Relaxed point defects in ZnBeSe2 (Pmn21)

Each is one defect in a periodic cell, named by the atoms that it adds and removes. Nearby atoms may have rearranged, and its site needn't be the most stable one. Unless it was free, the lattice is the bulk crystal's, which may come from another functional.

Se in place of one Be atom (Be31Se65Zn32, charge +2), relaxed in r2SCAN+rVV10:
128
Lattice="-7.5827 0 -12.5207 -7.5827 0 12.5207 -7.5827 13.2807 0" pbc="T T T"
Se -9.481 4.077 -10.333
Se -11.393 7.173 -10.286
Se -7.582 0.613 -10.123
Se -13.267 10.287 -10.075
Be -9.522 6.138 -9.599
Zn -7.581 2.913 -9.398
Be -11.379 9.239 -9.427
Zn -13.27 12.62 -9.395
Se -9.746 5.988 -7.265
Se -15.166 9.17 -7.168
Se -11.384 9.17 -7.166
Se -13.301 6.105 -7.137
Se -11.388 2.977 -6.973
Se -7.581 3.006 -6.971
Se -17.059 12.666 -6.997
Se -13.271 12.666 -6.997
Zn -11.373 0.646 -6.261
Zn -7.582 0.66 -6.261
Be -13.281 4.03 -6.279
Be -9.497 3.954 -6.261
Be -15.164 7.133 -6.303
Be -11.501 7.157 -6.279
Zn -17.04 10.37 -6.239
Zn -13.292 10.37 -6.239
Se -13.267 4.105 -4.042
Se -9.469 4.12 -4.038
Se -5.689 4.122 -4.04
Se -15.165 7.17 -4
Se -11.391 7.172 -3.993
Se -11.368 0.62 -3.868
Se -7.582 0.626 -3.866
Se -3.796 0.622 -3.868
Se -17.061 10.291 -3.827
Se -13.273 10.291 -3.827
Se -9.485 10.298 -3.792
Se -7.583 7.202 -3.642
Be -13.288 6.151 -3.189
Be -15.167 9.243 -3.157
Zn -11.374 2.919 -3.126
Zn -7.576 2.918 -3.109
Zn -3.785 2.92 -3.124
Be -9.562 6.13 -3.123
Be -5.602 6.131 -3.123
Be -11.392 9.248 -3.139
Be -7.584 9.348 -3.053
Zn -17.057 12.623 -3.134
Zn -13.272 12.623 -3.135
Zn -9.488 12.644 -3.11
Se -17.059 6.107 -0.88
Se -13.271 6.106 -0.88
Se -18.955 9.174 -0.905
Se -15.166 9.171 -0.909
Se -11.377 9.174 -0.905
Se -9.49 6.106 -0.841
Se -5.675 6.107 -0.841
Se -7.584 9.203 -0.839
Se -15.164 2.982 -0.721
Se -11.367 2.987 -0.712
Se -7.581 2.992 -0.697
Se -3.796 2.987 -0.711
Se -20.851 12.665 -0.72
Se -17.061 12.668 -0.737
Se -13.269 12.668 -0.737
Se -9.48 12.665 -0.72
Be -17.059 4.022 -0.064
Be -13.269 4.021 -0.065
Be -18.944 7.124 -0.075
Be -15.165 7.111 -0.104
Be -11.385 7.124 -0.076
Zn -15.165 0.663 -0.001
Zn -11.373 0.662 -0.007
Zn -7.582 0.66 -0.01
Zn -3.793 0.662 -0.007
Be -9.479 4.021 -0.021
Be -5.683 4.021 -0.02
Be -7.582 7.125 -0.047
Zn -20.824 10.374 0.037
Zn -17.059 10.369 -0.015
Zn -13.272 10.369 -0.016
Zn -9.508 10.374 0.037
Se -13.263 4.077 2.187
Se -9.474 4.102 2.224
Se -5.688 4.102 2.225
Se -15.165 7.142 2.243
Se -11.354 7.174 2.233
Se -7.582 7.167 2.257
Se -11.375 0.608 2.392
Se -7.583 0.616 2.39
Se -3.79 0.608 2.392
Se -17.069 10.287 2.418
Se -13.265 10.287 2.418
Se -9.483 10.287 2.446
Be -13.224 6.138 2.921
Be -15.166 9.239 2.942
Zn -11.366 2.907 3.122
Zn -7.581 2.913 3.136
Zn -3.797 2.907 3.122
Be -9.464 6.152 3.054
Be -5.701 6.152 3.054
Be -11.371 9.24 3.093
Be -7.583 9.24 3.104
Zn -17.058 12.625 3.107
Zn -13.272 12.625 3.107
Zn -9.477 12.621 3.125
Se -12.999 5.988 5.254
Se -15.166 9.344 5.284
Se -9.446 6.106 5.383
Se -11.365 9.17 5.353
Se -11.357 2.977 5.548
Se -17.05 12.661 5.51
Se -13.281 12.662 5.51
Se -7.581 2.986 5.556
Be -9.465 4.03 6.241
Se -15.164 7.083 6.194
Be -11.245 7.157 6.24
Zn -11.374 0.647 6.259
Zn -7.583 0.666 6.272
Be -13.247 3.954 6.259
Zn -17.18 10.422 6.347
Zn -13.152 10.422 6.346
Se -9.477 4.106 8.478
Se -11.356 7.173 8.528
Se -7.582 0.605 8.661
Se -13.266 10.297 8.729
Be -9.459 6.151 9.332
Zn -7.581 2.912 9.385
Be -11.358 9.248 9.382
Zn -13.258 12.642 9.411

One Be vacancy (Be31Se64Zn32, charge -2), relaxed in r2SCAN+rVV10:
127
Lattice="-7.5827 0 -12.5207 -7.5827 0 12.5207 -7.5827 13.2807 0" pbc="T T T"
Se -9.484 4.106 -10.316
Se -11.39 7.173 -10.265
Se -7.583 0.634 -10.115
Se -13.271 10.297 -10.072
Zn -7.581 2.958 -9.371
Be -9.518 6.149 -9.392
Be -11.374 9.24 -9.402
Zn -13.271 12.628 -9.381
Se -9.559 6.111 -7.179
Se -15.168 9.183 -7.16
Se -11.364 9.177 -7.165
Se -13.297 6.114 -7.131
Se -11.383 2.978 -6.954
Se -7.582 3.039 -6.962
Se -17.053 12.674 -6.978
Se -13.28 12.676 -6.978
Be -11.351 7.08 -6.374
Zn -11.386 0.657 -6.257
Zn -7.584 0.714 -6.265
Be -13.268 4.042 -6.297
Be -9.502 4.122 -6.331
Be -15.166 7.114 -6.33
Zn -17.083 10.354 -6.256
Zn -13.253 10.356 -6.257
Se -9.471 4.147 -4.052
Se -5.689 4.148 -4.054
Se -13.269 4.117 -4.041
Se -15.166 7.168 -4.002
Se -11.366 7.16 -4.01
Se -7.583 0.638 -3.857
Se -7.583 7.18 -3.93
Se -11.378 0.629 -3.849
Se -3.788 0.629 -3.849
Se -17.064 10.287 -3.829
Se -13.27 10.288 -3.83
Se -9.466 10.274 -3.844
Be -13.251 6.178 -3.189
Be -9.408 6.21 -3.17
Be -5.757 6.21 -3.17
Be -15.167 9.24 -3.156
Be -11.357 9.232 -3.181
Zn -11.347 2.956 -3.133
Zn -7.578 2.966 -3.139
Zn -3.816 2.955 -3.133
Be -7.585 9.179 -3.112
Zn -17.06 12.623 -3.142
Zn -13.271 12.623 -3.142
Zn -9.481 12.594 -3.143
Se -17.069 6.122 -0.862
Se -13.263 6.122 -0.862
Se -18.964 9.177 -0.919
Se -15.168 9.172 -0.904
Se -11.372 9.177 -0.919
Se -7.585 9.192 -0.855
Se -9.476 6.115 -0.836
Se -5.691 6.115 -0.836
Se -15.165 2.989 -0.708
Se -11.366 2.994 -0.705
Se -7.582 3 -0.704
Se -3.798 2.994 -0.705
Se -20.851 12.665 -0.734
Se -17.059 12.664 -0.737
Se -13.272 12.664 -0.736
Se -9.48 12.665 -0.734
Zn -15.166 0.66 0.004
Zn -11.373 0.663 -0.001
Zn -7.583 0.667 0
Zn -3.793 0.663 -0.001
Be -17.064 4.042 -0.031
Be -13.265 4.042 -0.031
Be -9.477 4.048 -0.012
Be -5.687 4.048 -0.012
Be -18.973 7.127 -0.046
Be -15.165 7.12 -0.018
Be -11.359 7.127 -0.046
Be -7.583 7.129 -0.034
Zn -20.845 10.362 0.03
Zn -17.071 10.353 0.017
Zn -13.265 10.352 0.017
Zn -9.492 10.363 0.031
Se -13.26 4.106 2.205
Se -9.475 4.1 2.236
Se -5.685 4.1 2.235
Se -15.166 7.159 2.269
Se -11.359 7.173 2.255
Se -7.583 7.167 2.284
Se -11.368 0.616 2.401
Se -7.582 0.607 2.403
Se -3.797 0.616 2.401
Se -17.068 10.286 2.429
Se -13.268 10.285 2.428
Se -9.482 10.297 2.449
Be -13.23 6.149 3.128
Be -9.478 6.161 3.081
Be -5.688 6.161 3.081
Be -11.379 9.239 3.119
Be -7.585 9.245 3.115
Zn -17.062 12.603 3.148
Zn -13.268 12.602 3.148
Zn -9.476 12.628 3.139
Zn -11.383 2.925 3.154
Zn -7.58 2.913 3.15
Zn -3.777 2.924 3.154
Be -15.168 9.245 3.174
Se -13.19 6.11 5.341
Se -15.167 9.071 5.341
Se -9.452 6.115 5.39
Se -11.389 9.175 5.355
Se -17.063 12.644 5.544
Se -13.268 12.644 5.544
Se -11.362 2.977 5.566
Se -7.582 2.983 5.571
Be -11.397 7.078 6.147
Zn -7.583 0.647 6.25
Be -9.477 4.042 6.223
Be -13.243 4.12 6.188
Zn -16.961 10.296 6.23
Zn -13.372 10.296 6.23
Zn -11.363 0.657 6.263
Se -9.477 4.116 8.479
Se -11.382 7.161 8.511
Se -7.582 0.609 8.661
Se -13.287 10.274 8.676
Be -9.498 6.177 9.332
Be -11.395 9.232 9.34
Zn -7.582 2.919 9.387
Zn -13.266 12.594 9.377
